Relaxed structures: I4/mmm TaNi2(110) on P-3m1 ZrSe2(0001)

3 cells of TaNi2(110) on 4 of ZrSe2(0001), with [3-31] along [11-20]; the film is strained by −1.1% and −2.8% in the plane and +1.4% along its normal. The learned potential PET-MAD placed the film on the substrate, for up to three pairs of terminations. DFT then relaxed up to 6 Å on each side of the interface, with the rest of the substrate held and the rest of the film rigid, and the same atoms of each slab alone.

The interface (36 Ni, 32 Se, 18 Ta and 16 Zr atoms), relaxed in r2SCAN+rVV10:
102
Lattice="7.5918 0 0 -3.7959 6.5747 0 0 0 48" pbc="T T F"
Se 1.899 1.095 6.508
Se 5.695 1.095 6.508
Se 0.001 4.383 6.508
Se 3.797 4.383 6.508
Zr 1.893 3.279 8.07
Zr 5.689 3.279 8.07
Zr -0.005 6.566 8.07
Zr 3.791 6.566 8.07
Se -0.002 2.193 9.628
Se 3.794 2.193 9.628
Se -1.899 5.48 9.628
Se 1.897 5.48 9.628
Se 1.898 1.096 12.646
Se 5.694 1.096 12.646
Se 0 4.383 12.646
Se 3.796 4.383 12.646
Zr 0 0 14.214
Zr 3.796 0 14.214
Zr -1.898 3.287 14.214
Zr 1.898 3.287 14.214
Se 0 2.192 15.782
Se 3.796 2.192 15.782
Se -1.898 5.479 15.782
Se 1.898 5.479 15.782
Se 1.898 1.096 18.839
Se 5.694 1.096 18.839
Se 0 4.383 18.839
Se 3.796 4.383 18.839
Zr 0 0 20.407
Zr 3.796 0 20.407
Zr -1.898 3.287 20.407
Zr 1.898 3.287 20.407
Se 0 2.192 21.974
Se 3.796 2.192 21.974
Se -1.898 5.479 21.974
Se 1.898 5.479 21.974
Se 1.918 1.099 24.931
Se 5.692 1.091 24.938
Se 3.801 4.37 24.944
Se 0.007 4.376 24.981
Zr 0.03 0.011 26.427
Zr 3.774 0.028 26.502
Zr 1.918 3.24 26.505
Zr 5.68 3.267 26.508
Se 1.926 5.487 27.933
Se -0.033 2.186 28.237
Se -1.912 5.436 28.237
Se 3.85 2.208 28.276
Ta 1.954 1.113 30.109
Ta -1.882 3.284 30.132
Ni -0.569 1.105 30.442
Ni 0.661 3.314 30.388
Ni -3.111 5.508 30.443
Ni -0.582 5.469 30.388
Ni 4.48 1.075 30.527
Ni 3.183 3.32 30.527
Ta 1.954 5.496 30.458
Ni 2.58 0.042 32.412
Ni 1.338 2.19 32.412
Ni -1.246 2.21 32.492
Ni -2.494 4.369 32.494
Ta 0.012 4.376 32.544
Ta 0.071 0.027 32.586
Ta 3.842 2.204 32.621
Ni 5.101 0 32.681
Ni 2.562 4.395 32.682
Ni -0.593 1.119 34.807
Ta 1.944 1.107 34.785
Ta -1.843 3.304 34.799
Ni 0.693 3.286 34.766
Ni -3.108 5.48 34.806
Ni -0.592 5.509 34.766
Ta 1.942 5.49 34.847
Ni 4.479 1.111 34.872
Ni 3.214 3.3 34.873
Ta 0.047 0.012 37.062
Ni 2.576 0.009 37.063
Ni 5.11 0.015 37.062
Ni -1.22 2.2 37.063
Ni 1.315 2.207 37.062
Ta 3.843 2.204 37.062
Ni -2.481 4.398 37.062
Ta 0.047 4.395 37.062
Ni 2.576 4.392 37.063
Ni -0.585 1.09 39.319
Ta 1.94 1.106 39.286
Ni 4.46 1.118 39.325
Ta -1.856 3.297 39.286
Ni 0.664 3.31 39.325
Ni 3.211 3.282 39.319
Ni -3.132 5.501 39.325
Ni -0.585 5.473 39.319
Ta 1.94 5.489 39.286
Ni 2.57 0.027 41.447
Ni -1.226 2.219 41.447
Ni 1.321 2.189 41.449
Ni -2.475 4.38 41.449
Ni 2.57 4.41 41.447
Ni 1.321 6.572 41.449
Ta 0.046 0.014 41.523
Ta 3.842 2.206 41.523
Ta 0.046 4.397 41.523

The strained slab of I4/mmm TaNi2(110) alone (36 Ni and 18 Ta atoms), relaxed in r2SCAN+rVV10:
54
Lattice="7.5918 0 0 -3.7959 6.5747 0 0 0 25.6" pbc="T T F"
Ta 1.941 1.099 7.165
Ta -1.855 3.29 7.165
Ta 1.941 5.482 7.165
Ni -0.586 1.09 7.294
Ni 4.466 1.106 7.295
Ni 0.67 3.298 7.295
Ni 3.21 3.282 7.294
Ni -3.126 5.489 7.295
Ni -0.586 5.474 7.294
Ta 0.045 0.004 9.428
Ni 2.565 0.023 9.405
Ni -1.231 2.214 9.405
Ni 1.321 2.178 9.406
Ta 3.841 2.196 9.428
Ni -2.475 4.369 9.406
Ta 0.045 4.387 9.428
Ni 2.565 4.406 9.405
Ni 1.321 6.561 9.406
Ni -0.593 1.105 11.672
Ta 1.942 1.099 11.672
Ni 4.476 1.093 11.673
Ta -1.854 3.291 11.672
Ni 0.68 3.284 11.673
Ni 3.203 3.297 11.672
Ni -3.116 5.476 11.673
Ni -0.593 5.489 11.672
Ta 1.942 5.482 11.672
Ta 0.046 0.004 13.918
Ni 2.575 0.001 13.918
Ni 5.109 0.007 13.918
Ni -1.221 2.192 13.918
Ni 1.313 2.199 13.918
Ta 3.842 2.196 13.918
Ni -2.482 4.39 13.918
Ta 0.046 4.387 13.918
Ni 2.575 4.384 13.918
Ta 1.939 1.098 16.142
Ta -1.857 3.289 16.142
Ta 1.939 5.481 16.142
Ni -0.586 1.082 16.174
Ni 4.459 1.11 16.18
Ni 0.663 3.302 16.18
Ni 3.21 3.274 16.174
Ni -3.133 5.493 16.18
Ni -0.586 5.465 16.174
Ni 2.569 0.019 18.302
Ni -1.227 2.211 18.302
Ni 1.32 2.181 18.304
Ni -2.476 4.372 18.304
Ni 2.569 4.402 18.302
Ni 1.32 6.564 18.304
Ta 0.045 0.006 18.378
Ta 3.841 2.198 18.378
Ta 0.045 4.389 18.378
